Relaxed point defects in SrZr2CN2 (R-3m)

Each is one defect in a periodic cell, named by the atoms that it adds and removes. Nearby atoms may have rearranged, and its site needn't be the most stable one. Unless it was free, the lattice is the bulk crystal's, which may come from another functional.

Cu in place of one Sr atom (C18CuN36Sr17Zr36), relaxed in r2SCAN:
108
Lattice="-3.3463 3.864 17.3289 -8.3658 -4.83 17.3289 -1.6732 -0.966 34.6578" pbc="T T T"
N -1.67 -0.964 4.737
C -3.343 -1.93 7.289
C -1.673 0.966 7.299
Zr -1.673 -0.966 8.653
Zr -3.343 -1.93 11.395
Zr -1.649 0.953 11.424
N -1.715 -0.99 12.477
Sr -5.019 -2.898 14.349
Sr -3.255 0 14.351
N -6.694 -3.865 16.122
N -5.02 -0.964 16.121
N -3.342 1.929 16.139
N -1.668 -0.963 16.156
Zr -3.346 -1.932 17.312
Zr -1.698 0.98 17.356
N -5.019 -2.898 18.492
N -3.354 0 18.518
Sr -6.692 -3.864 20.284
Sr -5.018 -0.968 20.285
Sr -1.677 -0.968 20.296
Sr -3.352 1.935 20.291
N -8.366 -2.903 22.065
N -5.024 -2.901 22.058
N -6.692 0.001 22.067
N -3.348 0.007 22.062
Zr -8.366 -4.83 23.239
Zr -6.691 -1.931 23.243
Zr -5.02 0.963 23.244
Zr -3.347 -1.933 23.255
C -6.693 -3.864 24.626
C -8.365 -0.97 24.617
C -5.015 -0.969 24.612
C -1.678 -0.969 24.613
C -3.346 1.933 24.627
Zr -8.366 -2.898 25.983
Zr -5.024 -2.9 25.997
Zr -6.691 -0.001 25.989
Zr -3.346 0.005 25.997
C -8.366 -4.83 27.343
C -6.686 -1.926 27.325
C -3.346 -1.932 27.347
C -5.021 0.957 27.325
Zr -8.365 -0.969 28.724
Zr -5.023 -0.964 28.738
Zr -1.669 -0.964 28.738
Zr -6.716 -3.877 28.753
Zr -3.346 1.96 28.753
N -8.366 -2.849 29.806
N -5.025 -2.901 29.901
N -6.69 -0.001 29.894
N -3.346 0.006 29.901
Sr -9.993 -2.011 31.68
Sr -6.739 -2.011 31.68
Sr -3.346 -1.932 31.687
Sr -4.974 1.045 31.68
Cu -8.366 -4.83 32.779
N -6.692 -0.001 33.45
N -8.365 -2.903 33.486
N -5.025 -2.901 33.468
N -3.346 0.005 33.468
Zr -8.366 -0.965 34.64
Zr -5.02 -0.965 34.642
Zr -1.673 -0.966 34.641
Zr -6.668 -3.85 34.684
Zr -3.346 1.903 34.684
N -10.044 -1.927 35.848
N -3.347 -1.932 35.836
N -5.023 0.959 35.847
N -8.366 -4.83 35.879
N -6.688 -1.926 35.851
Sr -8.367 -2.895 37.622
Sr -5.014 -2.895 37.618
Sr -6.694 0.002 37.614
Sr -3.346 -0.006 37.62
N -8.366 -4.83 39.401
N -10.044 -1.929 39.394
N -6.691 -1.932 39.396
N -5.015 0.961 39.39
Zr -10.04 -3.866 40.573
Zr -6.693 -3.864 40.572
Zr -8.364 -0.964 40.572
Zr -5.023 -0.965 40.573
C -8.369 -2.895 41.946
C -6.693 0.005 41.941
Zr -8.367 -4.831 43.318
Zr -10.039 -1.932 43.311
Zr -6.693 -1.93 43.318
Zr -5.015 0.964 43.326
C -6.693 -3.864 44.634
C -10.037 -3.873 44.653
C -8.357 -0.963 44.654
C -5.028 -0.963 44.653
Zr -8.368 -2.896 46.053
Zr -6.692 -0.004 46.067
N -9.997 -1.957 47.135
N -8.368 -4.832 47.224
N -6.692 -1.929 47.223
N -5.014 0.963 47.23
Sr -10.084 -3.785 49.008
Sr -8.457 -0.966 49.009
N -10.043 -1.929 50.815
Zr -8.365 -2.898 51.969
Zr -6.692 -0.001 51.971
N -10.037 -3.871 53.177
N -8.358 -0.965 53.18
Sr -10.037 -1.934 54.951
Zr -11.715 -2.897 57.902
C -11.719 -2.892 61.982

Cu in place of one Zr atom (C18CuN36Sr18Zr35), relaxed in r2SCAN:
108
Lattice="-3.3463 3.864 17.3289 -8.3658 -4.83 17.3289 -1.6732 -0.966 34.6578" pbc="T T T"
Zr 0 0 0.014
N -1.871 -1.08 4.651
C -3.338 -1.927 7.314
C -1.69 0.975 7.354
Zr -1.673 -0.966 8.656
Zr -3.348 -1.933 11.397
Zr -1.675 0.966 11.408
N -1.672 -0.965 12.58
Sr -5.019 -2.898 14.362
Sr -3.347 -0.001 14.366
N -6.687 -3.861 16.13
N -5.01 -0.972 16.135
N -1.683 -0.972 16.135
N -3.346 1.926 16.128
Zr -6.692 -1.939 17.332
Zr -3.346 -1.932 17.319
Zr -5.014 0.969 17.332
Zr -1.68 0.969 17.333
N -5.026 -2.902 18.531
N -3.346 0.008 18.531
Sr -5.025 -0.963 20.281
Sr -1.668 -0.963 20.281
Sr -6.728 -3.885 20.351
Sr -3.347 1.972 20.351
N -8.366 -2.672 21.981
N -5.036 -2.907 22.079
N -6.7 0.004 22.099
N -3.347 0.018 22.079
Zr -6.738 -1.952 23.202
Zr -3.346 -1.932 23.248
Zr -5.026 1.016 23.201
Cu -8.363 -4.828 23.871
C -8.366 -0.976 24.643
C -5.01 -0.971 24.648
C -1.683 -0.972 24.649
C -6.674 -3.853 24.683
C -3.347 1.913 24.683
Zr -8.366 -2.899 25.986
Zr -5.027 -2.902 25.964
Zr -6.688 -0.003 25.971
Zr -3.346 0.009 25.964
C -3.346 -1.932 27.349
C -8.364 -4.829 27.359
C -6.691 -1.925 27.358
C -5.023 0.963 27.358
Zr -6.694 -3.865 28.737
Zr -8.367 -0.965 28.726
Zr -5.025 -0.964 28.729
Zr -1.669 -0.963 28.73
Zr -3.347 1.931 28.736
N -8.365 -2.899 29.91
N -5.019 -2.898 29.908
N -6.691 0 29.91
N -3.345 0.001 29.906
Sr -8.37 -4.833 31.692
Sr -10.039 -1.931 31.696
Sr -6.693 -1.926 31.69
Sr -3.345 -1.931 31.694
Sr -5.021 0.966 31.695
N -8.362 -2.9 33.458
N -5.023 -2.9 33.457
N -6.693 0.011 33.464
N -3.352 0.003 33.457
Zr -6.693 -3.864 34.622
Zr -8.371 -0.962 34.661
Zr -5.014 -0.963 34.661
Zr -3.347 1.925 34.662
N -8.376 -4.836 35.829
N -10.042 -1.931 35.833
N -6.693 -1.92 35.829
N -3.344 -1.931 35.833
N -5.012 0.962 35.86
Sr -8.331 -2.919 37.591
Sr -5.056 -2.919 37.59
Sr -6.693 -0.006 37.609
Sr -3.312 -0.021 37.68
N -9.843 -2.046 39.31
N -8.359 -4.826 39.428
N -6.693 -1.94 39.428
N -5.004 0.957 39.408
Zr -10.033 -3.813 40.531
Zr -8.406 -0.995 40.531
Zr -4.98 -0.997 40.53
Zr -6.693 -3.864 40.56
C -8.374 -2.893 41.972
C -6.693 0.011 41.977
Zr -8.37 -4.833 43.3
Zr -10.04 -1.931 43.315
Zr -6.693 -1.927 43.3
Zr -5.012 0.962 43.293
C -10.034 -3.867 44.687
C -6.693 -3.864 44.682
C -8.359 -0.968 44.687
C -5.024 -0.968 44.687
Zr -8.365 -2.899 46.055
Zr -6.693 -0.006 46.058
N -8.367 -4.83 47.239
N -10.04 -1.931 47.239
N -6.692 -1.931 47.239
N -5.018 0.967 47.234
Sr -10.038 -3.865 49.025
Sr -8.361 -0.969 49.019
N -10.039 -1.928 50.787
N -10.04 -3.867 53.162
N -8.356 -0.972 53.158
Sr -10.039 -1.891 54.92
Zr -11.666 -2.919 57.859
C -11.712 -2.892 62.016

Cu in place of one C atom (C17CuN36Sr18Zr36), relaxed in r2SCAN:
108
Lattice="-3.3463 3.864 17.3289 -8.3658 -4.83 17.3289 -1.6732 -0.966 34.6578" pbc="T T T"
N -1.677 -0.969 4.723
C -3.343 -1.93 7.301
C -1.663 0.963 7.305
Zr -1.802 -1.041 8.55
Zr -3.347 -1.932 11.394
Zr -1.791 1.037 11.53
N -1.648 -0.952 12.586
Sr -5.017 -2.896 14.348
Sr -3.354 -0.015 14.4
N -6.685 -3.86 16.148
N -5.017 -0.968 16.149
N -1.678 -0.969 16.14
N -3.346 1.932 16.13
Zr -8.362 -4.828 17.344
Zr -6.687 -1.934 17.338
Zr -3.347 -1.932 17.335
Zr -5.016 0.968 17.342
N -5.016 -2.896 18.529
N -3.344 0.004 18.522
Sr -6.698 -3.867 20.304
Sr -5.015 -0.965 20.287
Sr -1.673 -0.966 20.286
Sr -3.345 1.941 20.303
N -8.364 -2.889 22.052
N -5.033 -2.906 22.069
N -6.703 0.007 22.074
N -3.344 0.019 22.067
Zr -6.668 -1.929 23.227
Zr -5.008 0.948 23.228
Zr -8.363 -4.829 23.266
Zr -3.344 -1.931 23.286
C -6.698 -3.867 24.634
C -8.364 -0.966 24.631
C -5.013 -0.967 24.613
C -1.675 -0.967 24.614
C -3.344 1.942 24.634
Zr -8.364 -2.745 25.879
Zr -5.024 -2.9 25.993
Zr -6.689 0 25.993
Zr -3.344 0.009 25.992
Cu -8.363 -4.828 27.31
C -6.689 -1.924 27.361
C -3.345 -1.931 27.368
C -5.023 0.962 27.362
Zr -8.364 -0.961 28.724
Zr -5.031 -0.956 28.703
Zr -1.657 -0.957 28.704
Zr -6.57 -3.793 28.86
Zr -3.344 1.794 28.859
N -8.363 -2.922 29.915
N -5.028 -2.903 29.936
N -6.689 0 29.927
N -3.343 0.014 29.935
Sr -8.364 -4.829 31.703
Sr -10.028 -1.914 31.73
Sr -6.698 -1.913 31.73
Sr -3.344 -1.931 31.722
Sr -5.036 0.966 31.729
N -8.361 -2.891 33.472
N -5.018 -2.897 33.463
N -6.693 0.003 33.478
N -3.347 0 33.459
Zr -10.038 -3.862 34.666
Zr -6.69 -3.863 34.664
Zr -8.365 -0.96 34.667
Zr -5.016 -0.964 34.671
N -8.367 -4.831 35.845
N -10.041 -1.933 35.842
N -3.344 -1.931 35.84
N -6.687 -1.929 35.854
N -5.015 0.966 35.851
Sr -8.367 -2.895 37.618
Sr -5.014 -2.895 37.618
Sr -6.69 0.003 37.616
Sr -3.338 -0.003 37.632
N -8.353 -4.823 39.4
N -10.03 -1.935 39.381
N -6.692 -1.944 39.403
N -5.002 0.959 39.396
Zr -6.69 -3.862 40.543
Zr -10.045 -3.882 40.555
Zr -8.351 -0.947 40.556
Zr -5.029 -0.947 40.557
C -6.69 0.006 41.942
C -8.365 -2.897 41.96
Zr -9.905 -2.007 43.208
Zr -8.365 -4.83 43.321
Zr -6.69 -1.929 43.322
Zr -5.011 0.964 43.321
C -10.031 -3.868 44.691
C -6.69 -3.862 44.686
C -8.357 -0.967 44.69
C -5.024 -0.967 44.691
Zr -6.69 -0.015 46.032
Zr -8.36 -2.899 46.053
N -10.059 -1.918 47.244
N -8.364 -4.829 47.255
N -6.691 -1.929 47.255
N -5.006 0.962 47.264
Sr -10.018 -3.864 49.059
Sr -8.352 -0.98 49.059
N -10.03 -1.931 50.801
Zr -11.709 -2.898 51.995
N -10.041 -3.866 53.171
N -8.36 -0.962 53.183
Sr -10.037 -1.934 54.947
Zr -11.731 -2.895 57.884
C -11.712 -2.889 62.019

Cu in place of one N atom (C18CuN35Sr18Zr36), relaxed in r2SCAN:
108
Lattice="-3.3463 3.864 17.3289 -8.3658 -4.83 17.3289 -1.6732 -0.966 34.6578" pbc="T T T"
N -1.675 -0.967 4.741
C -3.336 -1.926 7.32
C -1.673 0.954 7.319
Zr -1.673 -0.966 8.712
Zr -3.353 -1.936 11.413
Zr -1.674 0.973 11.414
N -1.673 -0.966 12.595
Sr -5.019 -2.898 14.328
Sr -3.346 0 14.345
N -6.685 -3.86 16.128
N -5.02 -0.975 16.128
N -1.668 -0.963 16.14
N -3.338 1.929 16.138
Zr -6.676 -1.942 17.289
Zr -3.363 -1.942 17.289
Zr -1.684 0.972 17.292
N -5.02 -2.898 18.51
N -3.362 -0.001 18.505
Sr -1.772 -1.023 20.141
Sr -6.695 -3.865 20.3
Sr -5.02 -0.964 20.3
Sr -3.342 1.929 20.31
N -8.381 -2.92 22.091
N -5.02 -2.898 22.057
N -6.682 0.025 22.092
N -3.359 0.024 22.093
Zr -8.357 -4.825 23.261
Zr -6.7 -1.927 23.272
Zr -3.338 -1.927 23.271
Zr -5.019 0.957 23.259
C -6.687 -3.861 24.643
C -8.369 -0.965 24.62
C -5.02 -0.974 24.644
C -1.669 -0.964 24.619
C -3.357 1.938 24.648
Zr -8.346 -2.905 26.034
Zr -5.019 -2.898 25.99
Zr -6.677 -0.014 26.033
Zr -3.362 -0.014 26.035
C -8.366 -4.83 27.356
C -6.7 -1.928 27.362
C -3.337 -1.927 27.36
C -5.018 0.967 27.354
Zr -6.691 -3.863 28.746
Zr -8.374 -0.963 28.721
Zr -5.02 -0.969 28.748
Zr -1.668 -0.963 28.725
Zr -3.341 1.928 28.743
N -8.363 -2.904 29.925
N -5.018 -2.897 29.911
N -6.682 0.003 29.921
N -3.353 0.001 29.926
Sr -8.367 -4.831 31.675
Sr -10.039 -1.93 31.671
Sr -6.694 -1.929 31.676
Sr -3.344 -1.931 31.687
Sr -5.019 0.967 31.674
N -8.366 -2.903 33.466
N -5.027 -2.903 33.461
N -6.701 0.004 33.456
N -3.345 0.009 33.467
Zr -6.683 -3.859 34.621
Zr -8.366 -0.946 34.618
Zr -3.346 1.919 34.621
Zr -5.017 -0.967 34.659
Zr -1.675 -0.967 34.658
N -10.046 -1.919 35.834
N -6.685 -1.92 35.833
N -3.348 -1.933 35.84
N -5.028 0.953 35.833
N -8.365 -4.829 35.881
Sr -8.366 -2.784 37.47
Sr -5.025 -2.901 37.638
Sr -6.691 -0.002 37.629
Sr -3.346 0.005 37.638
Cu -8.366 -4.83 39.299
N -10.066 -1.935 39.42
N -6.666 -1.935 39.421
N -5.005 0.943 39.421
Zr -8.366 -0.975 40.601
Zr -5.027 -0.961 40.588
Zr -10.208 -3.766 40.702
Zr -6.523 -3.766 40.701
C -8.366 -2.901 41.949
C -6.7 0.003 41.973
Zr -8.366 -4.83 43.294
Zr -10.035 -1.912 43.363
Zr -6.697 -1.911 43.362
Zr -5.04 0.96 43.364
C -10.042 -3.862 44.7
C -6.69 -3.862 44.699
C -8.366 -0.975 44.69
C -5.018 -0.966 44.683
Zr -8.368 -2.906 46.05
Zr -6.696 0.001 46.076
N -8.365 -4.83 47.248
N -6.685 -1.924 47.25
N -10.043 -1.926 47.254
N -5.022 0.959 47.255
Sr -10.038 -3.865 49
Sr -8.364 -0.968 49.005
N -10.043 -1.93 50.794
Zr -6.693 0.003 51.987
N -10.031 -3.876 53.163
N -8.351 -0.966 53.162
Sr -9.94 -1.989 54.799
Zr -11.712 -3.094 58.031
C -11.712 -2.901 62.029
